Relaxed structures: Sr2NiZn2P3

In Sr2NiZn2P3, one Zn atom in 12 was replaced by Cu or Au. All runs used one cell of 48 atoms, in which the atoms and the lattice relaxed.

Sr2NiZn2P3 (P63/mmc), spin-polarized, relaxed in r2SCAN:
{"group": "P6_3/mmc", "cell": {"a": 4.012, "c": 23.155}, "sites": [["Ni", "2d", "1/3", "2/3", 0.75], ["P", "2c", "1/3", "2/3", 0.25], ["P", "4f", "1/3", "2/3", 0.5693], ["Sr", "4e", 0, 0, 0.155], ["Zn", "4f", "1/3", "2/3", 0.0396]]}

Sr2NiZn2P3 (P63/mmc), spin-polarized, relaxed in PBEsol:
{"group": "P6_3/mmc", "cell": {"a": 3.974, "c": 22.904}, "sites": [["Ni", "2d", "1/3", "2/3", 0.75], ["P", "2c", "1/3", "2/3", 0.25], ["P", "4f", "1/3", "2/3", 0.5698], ["Sr", "4e", 0, 0, 0.1553], ["Zn", "4f", "1/3", "2/3", 0.0395]]}

Cu substituting for Zn in Sr2NiZn2P3 (P63/mmc), 1 in 12, spin-polarized, relaxed in r2SCAN:
{"group": "P31m", "cell": {"a": 6.93, "c": 23.186}, "sites": [["Cu", "1a", 0, 0, 0.4594], ["Ni", "1a", 0, 0, 0.75], ["Ni", "2b", "1/3", "2/3", 0.75], ["Ni", "3c", 0, 0.3335, 0.2504], ["P", "1a", 0, 0, 0.2501], ["P", "1a", 0, 0, 0.5699], ["P", "1a", 0, 0, 0.9309], ["P", "2b", "1/3", "2/3", 0.2503], ["P", "2b", "1/3", "2/3", 0.5682], ["P", "2b", "1/3", "2/3", 0.9308], ["P", "3c", 0, 0.328, 0.4317], ["P", "3c", 0, 0.3333, 0.0694], ["P", "3c", 0, 0.3335, 0.75], ["Sr", "3c", 0, 0.6665, 0.6539], ["Sr", "3c", 0, 0.6667, 0.1551], ["Sr", "3c", 0, 0.6668, 0.8451], ["Sr", "3c", 0, 0.6677, 0.3466], ["Zn", "1a", 0, 0, 0.0397], ["Zn", "2b", "1/3", "2/3", 0.0397], ["Zn", "2b", "1/3", "2/3", 0.4599], ["Zn", "3c", 0, 0.3279, 0.5379], ["Zn", "3c", 0, 0.3334, 0.9606]]}

Cu substituting for Zn in Sr2NiZn2P3 (P63/mmc), 1 in 12, spin-polarized, relaxed in PBEsol:
{"group": "P31m", "cell": {"a": 6.864, "c": 22.939}, "sites": [["Cu", "1a", 0, 0, 0.4614], ["Ni", "1a", 0, 0, 0.7499], ["Ni", "2b", "1/3", "2/3", 0.7499], ["Ni", "3c", 0, "1/3", 0.2504], ["P", "1a", 0, 0, 0.2501], ["P", "1a", 0, 0, 0.5699], ["P", "1a", 0, 0, 0.9304], ["P", "2b", "1/3", "2/3", 0.2503], ["P", "2b", "1/3", "2/3", 0.5686], ["P", "2b", "1/3", "2/3", 0.9303], ["P", "3c", 0, 0.3263, 0.4312], ["P", "3c", 0, 0.3333, 0.0699], ["P", "3c", 0, 0.3335, 0.75], ["Sr", "3c", 0, 0.6666, 0.6545], ["Sr", "3c", 0, 0.6667, 0.1555], ["Sr", "3c", 0, 0.6668, 0.8447], ["Sr", "3c", 0, 0.6672, 0.346], ["Zn", "1a", 0, 0, 0.0395], ["Zn", "2b", "1/3", "2/3", 0.0395], ["Zn", "2b", "1/3", "2/3", 0.4598], ["Zn", "3c", 0, 0.3289, 0.5378], ["Zn", "3c", 0, 0.3334, 0.9607]]}

Au substituting for Zn in Sr2NiZn2P3 (P63/mmc), 1 in 12, spin-polarized, relaxed in r2SCAN:
{"group": "P31m", "cell": {"a": 6.954, "c": 23.238}, "sites": [["Au", "1a", 0, 0, 0.4462], ["Ni", "1a", 0, 0, 0.751], ["Ni", "2b", "1/3", "2/3", 0.751], ["Ni", "3c", 0, 0.3337, 0.2494], ["P", "1a", 0, 0, 0.2485], ["P", "1a", 0, 0, 0.5731], ["P", "1a", 0, 0, 0.9312], ["P", "2b", "1/3", "2/3", 0.2494], ["P", "2b", "1/3", "2/3", 0.5696], ["P", "2b", "1/3", "2/3", 0.9311], ["P", "3c", 0, 0.3333, 0.0691], ["P", "3c", 0, 0.3336, 0.7511], ["P", "3c", 0, 0.3465, 0.4313], ["Sr", "3c", 0, 0.6661, 0.6552], ["Sr", "3c", 0, 0.6666, 0.1545], ["Sr", "3c", 0, 0.667, 0.8457], ["Sr", "3c", 0, 0.6704, 0.3447], ["Zn", "1a", 0, 0, 0.0397], ["Zn", "2b", "1/3", "2/3", 0.0396], ["Zn", "2b", "1/3", "2/3", 0.4623], ["Zn", "3c", 0, 0.3269, 0.5397], ["Zn", "3c", 0, 0.3334, 0.9606]]}

Au substituting for Zn in Sr2NiZn2P3 (P63/mmc), 1 in 12, spin-polarized, relaxed in PBEsol:
{"group": "P31m", "cell": {"a": 6.887, "c": 22.968}, "sites": [["Au", "1a", 0, 0, 0.4516], ["Ni", "1a", 0, 0, 0.7507], ["Ni", "2b", "1/3", "2/3", 0.7508], ["Ni", "3c", 0, 0.3338, 0.2495], ["P", "1a", 0, 0, 0.2487], ["P", "1a", 0, 0, 0.5728], ["P", "1a", 0, 0, 0.9306], ["P", "2b", "1/3", "2/3", 0.2496], ["P", "2b", "1/3", "2/3", 0.5698], ["P", "2b", "1/3", "2/3", 0.9305], ["P", "3c", 0, 0.3333, 0.0696], ["P", "3c", 0, 0.3335, 0.7508], ["P", "3c", 0, 0.3453, 0.4304], ["Sr", "3c", 0, 0.6663, 0.6557], ["Sr", "3c", 0, 0.6666, 0.1549], ["Sr", "3c", 0, 0.6669, 0.8452], ["Sr", "3c", 0, 0.6711, 0.3444], ["Zn", "1a", 0, 0, 0.0395], ["Zn", "2b", "1/3", "2/3", 0.0395], ["Zn", "2b", "1/3", "2/3", 0.4621], ["Zn", "3c", 0, 0.3286, 0.5394], ["Zn", "3c", 0, 0.3334, 0.9606]]}
